Relaxed surfaces of KF (Fm-3m)

Miller indices refer to the conventional cell with roughly a = 5.3 Å. A slab's termination, or an adsorbate's site, needn't be the most stable one. Unless it was free, the lattice is the bulk crystal's, which may come from another functional.

A (100) slab (6 F and 6 K atoms), relaxed in PBEsol:
12
Lattice="3.7524 0 0 0 3.7524 0 0 0 28.8267" pbc="T T F"
K 0 0 7.808
F 1.876 1.876 7.832
F 0 0 10.431
K 1.876 1.876 10.446
K 0 0 13.088
F 1.876 1.876 13.094
F 0 0 15.733
K 1.876 1.876 15.739
K 0 0 18.381
F 1.876 1.876 18.396
F 0 0 20.995
K 1.876 1.876 21.019
